Relaxed surfaces of TlO6Li3Ga2 (Pmc21)

Miller indices refer to the conventional cell with roughly a = 3.2 Å, b = 17.0 Å, c = 5.2 Å. A slab's termination, or an adsorbate's site, needn't be the most stable one. Unless it was free, the lattice is the bulk crystal's, which may come from another functional.

A (010) slab (4 Ga, 6 Li, 12 O and 2 Tl atoms), relaxed in r2SCAN+rVV10:
24
Lattice="3.1745 0 0 0 5.0152 0 0 0 29.7135" pbc="T T F"
O 1.587 0.57 7.267
Li 1.587 2.459 7.345
Ga 0 0.018 8.039
O 0 3.165 8.16
O 0 0.662 9.795
Ga 0 2.507 9.918
Li 1.587 0.022 10.722
O 1.587 3.071 10.736
O 1.587 0.661 12.494
Li 1.587 2.571 12.644
Tl 0 0.148 13.782
O 0 2.927 13.805
O 0 0.42 15.909
Tl 0 2.656 15.932
Li 1.587 0.063 17.07
O 1.587 3.169 17.22
O 1.587 0.564 18.978
Li 1.587 2.529 18.992
Ga 0 5.014 19.795
O 0 3.17 19.919
O 0 0.657 21.553
Ga 0 2.526 21.674
O 1.587 3.078 22.446
Li 1.587 4.967 22.368

A (010) slab (8 Ga, 12 Li, 24 O and 4 Tl atoms), relaxed in r2SCAN+rVV10 with the first 24 atoms held:
48
Lattice="3.1745 0 0 0 5.0152 0 0 0 46.8632" pbc="T T F"
O 0 0.412 15.909
Tl 0 2.647 15.932
Li 1.587 0.055 17.071
O 1.587 3.163 17.219
O 1.587 0.557 18.973
Li 1.587 2.524 18.987
Ga 0 0.003 19.803
O 0 3.17 19.927
O 0 0.658 21.545
Ga 0 2.512 21.659
Li 1.587 0.025 22.513
O 1.587 3.054 22.481
Li 1.587 2.533 24.35
O 1.587 0.546 24.382
Ga 0 0.004 25.204
O 0 3.166 25.318
O 0 0.663 26.936
Ga 0 2.511 27.06
Li 1.587 0.017 27.876
O 1.587 3.065 27.891
O 1.587 0.655 29.644
Li 1.587 2.563 29.792
Tl 0 0.14 30.932
O 0 2.92 30.955
O 1.587 0.57 7.267
Li 1.587 2.459 7.345
Ga 0 0.018 8.039
O 0 3.165 8.16
O 0 0.662 9.795
Ga 0 2.507 9.918
Li 1.587 0.022 10.722
O 1.587 3.071 10.736
O 1.587 0.661 12.494
Li 1.587 2.571 12.644
Tl 0 0.148 13.782
O 0 2.927 13.805
O 0 0.42 33.059
Tl 0 2.656 33.082
Li 1.587 0.063 34.219
O 1.587 3.169 34.37
O 1.587 0.564 36.128
Li 1.587 2.529 36.142
Ga 0 5.014 36.945
O 0 3.17 37.069
O 0 0.657 38.703
Ga 0 2.526 38.824
Li 1.587 4.967 39.518
O 1.587 3.078 39.596
